Relaxed point defects in ScP2Al (P3m1)

Each is one defect in a periodic cell, named by the atoms that it adds and removes. Nearby atoms may have rearranged, and its site needn't be the most stable one. Unless it was free, the lattice is the bulk crystal's, which may come from another functional.

One P vacancy (Al12P23Sc12, charge +2, atomic moments summing to 0.4 μB), relaxed in r2SCAN:
47
Lattice="7.6316 0 -6.4178 -3.8158 6.6092 -6.4178 3.8158 6.6092 6.4178" pbc="T T T"
P 3.823 4.473 -7.811
P 1.972 7.686 -7.8
Sc 5.707 3.333 -6.53
Sc -0.027 6.605 -6.548
Sc 3.658 6.518 -6.369
Sc 5.727 10.088 -6.38
P 3.833 2.191 -4.691
P 1.911 5.495 -4.656
P 5.728 5.524 -4.707
P 3.826 8.797 -4.709
P 7.616 8.803 -4.706
P 5.723 12.116 -4.665
P 7.658 2.178 -4.636
P -1.899 5.527 -4.631
P -0.022 8.807 -4.636
Al 5.721 1.112 -3.67
Al -0.003 4.39 -3.666
Al 3.829 4.379 -3.677
Al 7.635 4.396 -3.682
Al 1.903 7.713 -3.679
Al 5.726 7.711 -3.69
Al 3.79 11.016 -3.684
Al 7.641 11.018 -3.678
Al -1.901 7.71 -3.614
P 1.905 1.098 -1.425
P 3.838 4.383 -1.4
P 7.681 4.355 -1.399
P -0.015 4.47 -1.378
P 1.824 7.692 -1.397
P 5.711 7.712 -1.419
P 9.538 7.748 -1.4
P -0.053 10.976 -1.387
P 3.792 11.008 -1.408
Sc 1.917 3.278 -0.127
Sc 5.751 3.293 -0.115
Sc 3.823 6.596 -0.147
Sc 7.628 6.626 -0.149
Sc 1.892 9.898 -0.124
Sc 5.704 9.904 -0.14
Sc 0.148 6.516 0.05
P 5.716 5.506 1.725
P 3.825 8.822 1.727
P 1.918 5.516 1.758
Al 3.837 4.406 2.745
Al 1.929 7.734 2.74
Al 5.731 7.71 2.713
Sc 3.822 6.632 6.288

One interstitial P atom (Al12P25Sc12, charge +2, atomic moments summing to 0.6 μB), relaxed in r2SCAN:
49
Lattice="7.6316 0 -6.4178 -3.8158 6.6092 -6.4178 3.8158 6.6092 6.4178" pbc="T T T"
P 3.807 6.608 -8.559
P 3.803 4.45 -7.883
P 1.94 7.694 -7.899
P 5.696 7.686 -7.899
Sc 5.774 3.328 -6.529
Sc -0.008 6.554 -6.542
Sc 5.674 9.946 -6.543
Sc 3.839 6.606 -6.133
P 7.648 2.224 -4.751
P -1.885 5.486 -4.75
P 5.71 12.108 -4.753
P 3.816 2.219 -4.735
P 0.026 8.808 -4.736
P 3.818 8.827 -4.65
P 7.63 8.802 -4.726
P 1.901 5.495 -4.649
P 5.751 5.503 -4.642
Al 5.729 1.11 -3.818
Al -1.888 7.705 -3.817
Al 7.634 11.015 -3.806
Al -0.018 4.379 -3.702
Al 3.824 4.378 -3.674
Al 7.681 4.394 -3.703
Al 1.889 7.721 -3.672
Al 5.758 7.735 -3.673
Al 3.811 11.054 -3.706
P -0.05 10.972 -1.451
P 1.96 1.081 -1.449
P -0.002 4.411 -1.426
P 3.862 4.375 -1.409
P 7.616 4.406 -1.429
P 1.847 7.681 -1.407
P 5.706 7.77 -1.407
P 9.51 7.775 -1.444
P 3.813 11.008 -1.43
Sc 1.928 3.295 -0.181
Sc 3.805 6.603 -0.164
Sc 7.615 6.634 -0.179
Sc 1.884 9.899 -0.176
Sc 5.766 3.337 -0.089
Sc 0.006 6.547 -0.084
Sc 5.664 9.931 -0.087
P 1.918 5.51 1.7
P 5.729 5.51 1.701
P 3.82 8.811 1.704
Al 3.828 4.408 2.689
Al 1.919 7.712 2.694
Al 5.728 7.711 2.688
Sc 3.807 6.608 6.182

P in place of one Al atom (Al11P25Sc12, charge +1, atomic moments summing to 0.5 μB), relaxed in r2SCAN:
48
Lattice="7.6316 0 -6.4178 -3.8158 6.6092 -6.4178 3.8158 6.6092 6.4178" pbc="T T T"
P 3.768 4.434 -7.819
P 1.903 7.733 -7.791
P 5.721 7.708 -7.82
Sc 5.643 3.341 -6.556
Sc -0.02 6.608 -6.544
Sc 3.764 6.603 -6.506
Sc 5.747 9.966 -6.513
P 3.853 2.202 -4.671
P 1.913 5.491 -4.666
P 5.733 5.498 -4.678
P 3.804 8.803 -4.681
P 7.646 8.835 -4.675
P 5.712 12.114 -4.667
P 7.744 2.134 -4.588
P -1.895 5.634 -4.586
P -0.116 8.747 -4.566
Al 5.743 1.087 -3.654
Al 0.01 4.422 -3.651
Al 3.826 4.399 -3.665
Al 7.663 4.397 -3.683
Al 1.898 7.684 -3.676
Al 5.73 7.715 -3.674
Al 3.806 11.011 -3.671
Al 7.629 11.049 -3.678
P -1.892 7.716 -3.525
P 1.903 1.103 -1.411
P -0.023 4.396 -1.369
P 3.832 4.386 -1.383
P 7.678 4.433 -1.407
P 1.895 7.663 -1.399
P 5.712 7.712 -1.394
P 9.535 7.737 -1.383
P 0.015 11.016 -1.375
P 3.784 11.01 -1.388
Sc 1.913 3.291 -0.124
Sc 5.798 3.349 -0.144
Sc 0.025 6.568 -0.081
Sc 3.824 6.582 -0.115
Sc 7.635 6.638 -0.115
Sc 1.905 9.834 -0.139
Sc 5.689 9.914 -0.117
P 5.713 5.49 1.74
P 3.813 8.826 1.743
P 1.919 5.52 1.75
Al 5.734 7.709 2.727
Al 3.799 4.409 2.763
Al 1.917 7.724 2.754
Sc 3.815 6.627 6.295
